Relaxed structures: P4/nmm Ta2Se(001) on R-3m NaHoS2(0001)

7 cells of Ta2Se(001) on 6 of NaHoS2(0001), with [120] along [1-210]; the film is strained by +4.9% and −3.5% in the plane and +0.3% along its normal. The learned potential PET-MAD placed the film on the substrate, for up to three pairs of terminations. DFT then relaxed up to 6 Å on each side of the interface, with the rest of the substrate held and the rest of the film rigid, and the same atoms of each slab alone.

The interface (18 Ho, 18 Na, 36 S, 28 Se and 56 Ta atoms), relaxed in r2SCAN+rVV10:
156
Lattice="-7.8649 0 0 -1.9662 -10.2168 0 0 0 51.84" pbc="T T F"
Na -7.893 -6.828 6.69
Na -1.995 -3.422 6.69
Na -3.961 -0.016 6.69
S -5.91 -7.953 8.047
S -7.876 -4.547 8.047
S -1.977 -1.142 8.047
S -1.961 -7.942 8.104
S -3.928 -4.536 8.104
S -5.894 -1.13 8.104
Ho -7.887 -9.094 9.631
Ho -3.916 -9.074 9.572
Ho -5.882 -5.668 9.572
Ho -1.988 -5.688 9.631
Ho -7.848 -2.263 9.572
Ho -3.954 -2.283 9.631
S -5.879 -10.204 11.121
S -7.846 -6.798 11.121
S -3.954 -6.823 11.124
S -5.92 -3.417 11.124
S -1.947 -3.392 11.121
S -0.021 -0.011 11.124
Na -5.899 -7.946 12.902
Na -1.966 -7.946 12.902
Na -7.865 -4.541 12.902
Na -3.932 -4.541 12.902
Na -5.899 -1.135 12.902
Na -1.966 -1.135 12.902
S -7.865 -9.082 14.671
S -3.932 -9.082 14.671
S -5.899 -5.676 14.671
S -1.966 -5.676 14.671
S -7.865 -2.27 14.671
S -3.932 -2.27 14.671
Ho -7.865 -6.811 16.177
Ho -3.932 -6.811 16.177
Ho -5.899 -3.406 16.177
Ho -1.966 -3.406 16.177
Ho -3.932 0 16.177
Ho 0 0 16.177
S -5.899 -7.946 17.683
S -1.966 -7.946 17.683
S -7.865 -4.541 17.683
S -3.932 -4.541 17.683
S -5.899 -1.135 17.683
S -1.966 -1.135 17.683
Na -7.865 -9.082 19.452
Na -3.932 -9.082 19.452
Na -5.899 -5.676 19.452
Na -1.966 -5.676 19.452
Na -7.865 -2.27 19.452
Na -3.932 -2.27 19.452
S -9.822 -10.207 21.228
S -7.881 -6.82 21.241
S -3.923 -6.808 21.232
S -5.889 -3.397 21.226
S -1.979 -3.411 21.235
S -3.947 -0.003 21.236
Ho -5.884 -7.934 22.73
Ho -3.956 -4.554 22.744
Ho -7.846 -4.526 22.719
Ho -5.923 -1.141 22.75
Ho -1.949 -1.119 22.72
Ho -1.992 -7.961 22.76
S -3.938 -9.08 24.236
S -5.896 -5.666 24.228
S -1.972 -5.679 24.249
S -7.86 -2.26 24.226
S -3.941 -2.273 24.238
S -7.873 -9.082 24.261
Na -7.837 -6.78 25.623
Na -1.94 -3.4 25.568
Na -3.923 -0.018 25.63
Se -3.642 -9.928 27.938
Se -5.051 -5.549 27.927
Se -6.45 -1.169 27.928
Se -6.729 -8.462 27.97
Se -1.976 -7.011 27.951
Se -8.116 -4.09 27.954
Se -3.394 -2.626 27.976
Ta -9.117 -9.202 29.184
Ta -4.347 -7.736 29.18
Ta -7.429 -6.271 29.208
Ta -2.661 -4.825 29.198
Ta -5.75 -3.361 29.177
Ta -0.973 -1.893 29.192
Ta -4.063 -0.438 29.21
Ta -3.639 -9.925 30.801
Ta -6.733 -8.466 30.806
Ta -1.961 -7.01 30.802
Ta -5.044 -5.548 30.802
Ta -8.137 -4.086 30.801
Ta -3.363 -2.631 30.806
Ta -6.456 -1.17 30.8
Ta -9.121 -9.197 32.331
Ta -4.345 -7.737 32.331
Ta -7.435 -6.278 32.331
Ta -2.66 -4.818 32.331
Ta -5.75 -3.358 32.331
Ta -0.975 -1.899 32.331
Ta -4.064 -0.439 32.331
Ta -3.646 -9.926 33.949
Ta -6.736 -8.466 33.949
Ta -1.96 -7.007 33.949
Ta -5.05 -5.547 33.949
Ta -8.14 -4.088 33.949
Ta -3.365 -2.628 33.949
Ta -6.455 -1.169 33.949
Se -9.121 -9.197 35.171
Se -4.346 -7.737 35.171
Se -7.436 -6.278 35.171
Se -2.661 -4.818 35.171
Se -5.75 -3.359 35.171
Se -0.975 -1.899 35.171
Se -4.065 -0.44 35.171
Se -3.645 -9.927 37.972
Se -6.735 -8.467 37.972
Se -1.96 -7.007 37.972
Se -5.05 -5.548 37.972
Se -8.139 -4.088 37.972
Se -3.364 -2.629 37.972
Se -6.454 -1.169 37.972
Ta -9.122 -9.197 39.195
Ta -4.347 -7.738 39.195
Ta -7.437 -6.278 39.195
Ta -2.662 -4.819 39.195
Ta -5.752 -3.359 39.195
Ta -0.977 -1.899 39.195
Ta -4.066 -0.44 39.195
Ta -3.643 -9.926 40.814
Ta -6.733 -8.467 40.814
Ta -1.958 -7.007 40.814
Ta -5.048 -5.548 40.814
Ta -8.137 -4.088 40.814
Ta -3.362 -2.629 40.814
Ta -6.452 -1.169 40.814
Ta -9.118 -9.195 42.34
Ta -4.343 -7.736 42.34
Ta -7.432 -6.276 42.34
Ta -2.657 -4.817 42.34
Ta -5.747 -3.357 42.34
Ta -0.972 -1.897 42.34
Ta -4.062 -0.438 42.34
Ta -3.651 -9.929 43.932
Ta -6.741 -8.469 43.932
Ta -1.966 -7.01 43.932
Ta -5.056 -5.55 43.932
Ta -8.145 -4.09 43.932
Ta -3.37 -2.631 43.932
Ta -6.46 -1.171 43.932
Se -9.122 -9.195 45.148
Se -4.347 -7.736 45.148
Se -7.437 -6.276 45.148
Se -2.662 -4.816 45.148
Se -5.752 -3.357 45.148
Se -0.977 -1.897 45.148
Se -4.066 -0.438 45.148

The strained slab of P4/nmm Ta2Se(001) alone (28 Se and 56 Ta atoms), relaxed in r2SCAN+rVV10:
84
Lattice="-7.8649 0 0 -1.9662 -10.2168 0 0 0 30.24" pbc="T T F"
Se -3.648 -9.924 6.508
Se -6.738 -8.465 6.508
Se -1.963 -7.005 6.508
Se -5.053 -5.546 6.508
Se -8.142 -4.086 6.508
Se -3.367 -2.627 6.508
Se -6.457 -1.167 6.508
Ta -9.13 -9.196 7.743
Ta -4.355 -7.736 7.743
Ta -7.444 -6.277 7.743
Ta -2.669 -4.817 7.743
Ta -5.759 -3.358 7.743
Ta -0.984 -1.898 7.743
Ta -4.074 -0.439 7.743
Ta -3.648 -9.925 9.349
Ta -6.737 -8.465 9.349
Ta -1.962 -7.006 9.349
Ta -5.052 -5.546 9.349
Ta -8.142 -4.087 9.349
Ta -3.367 -2.627 9.349
Ta -6.457 -1.167 9.349
Ta -9.125 -9.195 10.88
Ta -4.35 -7.735 10.88
Ta -7.439 -6.276 10.88
Ta -2.664 -4.816 10.88
Ta -5.754 -3.357 10.88
Ta -0.979 -1.897 10.88
Ta -4.069 -0.438 10.88
Ta -3.65 -9.924 12.498
Ta -6.74 -8.465 12.498
Ta -1.965 -7.005 12.498
Ta -5.055 -5.546 12.498
Ta -8.144 -4.086 12.498
Ta -3.369 -2.627 12.498
Ta -6.459 -1.167 12.498
Se -9.125 -9.195 13.72
Se -4.35 -7.736 13.72
Se -7.44 -6.276 13.72
Se -2.665 -4.817 13.72
Se -5.755 -3.357 13.72
Se -0.98 -1.898 13.72
Se -4.069 -0.438 13.72
Se -3.649 -9.925 16.522
Se -6.739 -8.465 16.522
Se -1.964 -7.006 16.522
Se -5.054 -5.546 16.522
Se -8.144 -4.087 16.522
Se -3.369 -2.627 16.522
Se -6.458 -1.167 16.522
Ta -9.127 -9.195 17.744
Ta -4.351 -7.736 17.744
Ta -7.441 -6.276 17.744
Ta -2.666 -4.817 17.744
Ta -5.756 -3.357 17.744
Ta -0.981 -1.898 17.744
Ta -4.071 -0.438 17.744
Ta -3.647 -9.925 19.363
Ta -6.737 -8.465 19.363
Ta -1.962 -7.006 19.363
Ta -5.052 -5.546 19.363
Ta -8.141 -4.087 19.363
Ta -3.366 -2.627 19.363
Ta -6.456 -1.167 19.363
Ta -9.122 -9.194 20.889
Ta -4.347 -7.734 20.889
Ta -7.437 -6.274 20.889
Ta -2.662 -4.815 20.889
Ta -5.751 -3.355 20.889
Ta -0.976 -1.896 20.889
Ta -4.066 -0.436 20.889
Ta -3.655 -9.927 22.481
Ta -6.745 -8.467 22.481
Ta -1.97 -7.008 22.481
Ta -5.06 -5.548 22.481
Ta -8.15 -4.089 22.481
Ta -3.374 -2.629 22.481
Ta -6.464 -1.17 22.481
Se -9.127 -9.193 23.697
Se -4.351 -7.734 23.697
Se -7.441 -6.274 23.697
Se -2.666 -4.815 23.697
Se -5.756 -3.355 23.697
Se -0.981 -1.896 23.697
Se -4.071 -0.436 23.697
